Relaxed structures: P4/mcc TaTe4(110) on Fm-3m Co2MnSi(110)

1 cell of TaTe4(110) on 3 of Co2MnSi(110), with [001] along [1-1-2]; the film is strained by +4.2% and −0.6% in the plane and −1.6% along its normal. The learned potential PET-MAD placed the film on the substrate, for up to three pairs of terminations. DFT then relaxed up to 6 Å on each side of the interface, with the rest of the substrate held and the rest of the film rigid, and the same atoms of each slab alone.

The interface (36 Co, 18 Mn, 18 Si, 6 Ta and 24 Te atoms), relaxed in r2SCAN+rVV10:
102
Lattice="3.9407 5.573 0 -7.8814 5.573 0 0 0 38.4" pbc="T T F"
Co 0 1.393 6.737
Mn -1.97 2.787 6.737
Mn 1.97 2.787 6.737
Co -3.941 4.18 6.737
Co 0 4.18 6.737
Si -5.911 5.573 6.737
Si -1.97 5.573 6.737
Si 1.97 5.573 6.737
Co -3.941 6.966 6.737
Co 0 6.966 6.737
Mn -1.97 8.36 6.737
Co -3.941 9.753 6.737
Mn 0 0 8.707
Co -1.97 1.393 8.707
Si -3.941 2.786 8.707
Si 0 2.787 8.707
Co -5.911 4.18 8.707
Co -1.97 4.18 8.707
Co 1.97 4.18 8.707
Mn -3.941 5.573 8.707
Mn 0 5.573 8.707
Co -5.911 6.966 8.707
Co -1.97 6.966 8.707
Si -3.941 8.36 8.707
Co 0 1.393 10.678
Mn -1.97 2.787 10.678
Mn 1.97 2.787 10.678
Co -3.941 4.18 10.678
Co 0 4.18 10.678
Si -5.911 5.573 10.678
Si -1.97 5.573 10.678
Si 1.97 5.573 10.678
Co -3.941 6.966 10.678
Co 0 6.966 10.678
Mn -1.97 8.36 10.678
Co -3.941 9.753 10.678
Mn 0 0 12.631
Si -3.941 2.786 12.647
Si -0.004 2.788 12.649
Co -5.905 4.186 12.649
Co 1.971 4.181 12.649
Mn -3.938 5.582 12.638
Mn -0.002 5.564 12.638
Co -5.912 6.966 12.65
Co 1.965 6.96 12.649
Si -3.937 8.358 12.649
Co -1.971 4.184 12.656
Co -1.97 6.962 12.656
Co 0.001 1.364 14.602
Mn -1.971 2.773 14.595
Mn 1.97 2.787 14.597
Co -3.93 4.223 14.607
Co -0.016 4.196 14.634
Si -5.911 5.585 14.64
Si 1.968 5.561 14.64
Co -0.012 6.923 14.607
Co -3.926 6.95 14.633
Mn -1.971 8.373 14.594
Co -3.942 9.782 14.602
Si -1.971 5.573 14.686
Si -3.941 2.787 16.377
Co -1.985 1.408 16.542
Si -0.001 2.747 16.476
Si -3.94 8.399 16.476
Co -1.957 9.738 16.541
Co -1.992 4.054 16.609
Co 1.956 4.104 16.575
Co -5.898 7.043 16.575
Co -1.95 7.092 16.608
Mn 0 0.001 16.74
Mn -0.05 5.549 16.781
Mn -3.891 5.596 16.781
Te 1.997 5.536 18.625
Te -5.937 5.61 18.625
Te -2.511 3.964 19.056
Te -1.431 7.18 19.053
Ta -0.001 8.356 21.088
Ta -1.969 5.574 21.2
Te -1.085 2.873 21.596
Te -2.855 8.271 21.598
Te -3.861 4.765 22.999
Te -0.079 6.379 23
Te 2.324 4.631 23.243
Te -6.265 6.511 23.245
Te -0.817 2.68 24.554
Te -3.125 8.463 24.553
Ta 1.97 2.787 25.382
Ta 3.939 5.571 25.387
Te 1.15 5.469 26.221
Te -5.095 5.68 26.219
Te 0.218 1.937 27.562
Te -2.229 3.669 27.576
Te -1.72 7.488 27.583
Te -4.17 9.213 27.564
Te -4.798 5.486 29.073
Te 0.858 5.669 29.066
Ta -3.936 2.795 29.73
Ta -1.968 5.578 29.728
Te -1.339 3.039 30.975
Te -2.592 8.106 30.993
Te -0.498 6.627 31.949
Te -3.428 4.517 31.956

The strained slab of P4/mcc TaTe4(110) alone (6 Ta and 24 Te atoms), relaxed in r2SCAN+rVV10:
30
Lattice="3.9407 5.573 0 -7.8814 5.573 0 0 0 26.88" pbc="T T F"
Te -2.489 3.829 6.833
Te -1.435 7.264 6.825
Te -4.571 5.301 7.786
Te 0.64 5.797 7.813
Ta -1.975 5.559 9.044
Ta -0.008 8.339 9.045
Te -1.143 2.88 9.71
Te -2.822 8.243 9.697
Te -3.67 4.665 11.195
Te -0.295 6.458 11.204
Te 2.174 4.714 11.305
Te -6.135 6.403 11.304
Te -0.825 2.664 12.596
Te -3.132 8.448 12.596
Ta -5.919 8.345 13.424
Ta -3.95 11.129 13.43
Te 1.142 5.454 14.264
Te -5.103 5.665 14.262
Te 0.21 1.921 15.605
Te -2.237 3.654 15.618
Te -1.727 7.473 15.626
Te -4.178 9.197 15.607
Te -4.806 5.471 17.116
Te 0.851 5.654 17.108
Ta -1.975 5.562 17.771
Ta -0.002 8.352 17.772
Te -1.346 3.024 19.017
Te -2.6 8.091 19.035
Te -3.435 4.502 19.999
Te -0.505 6.611 19.992
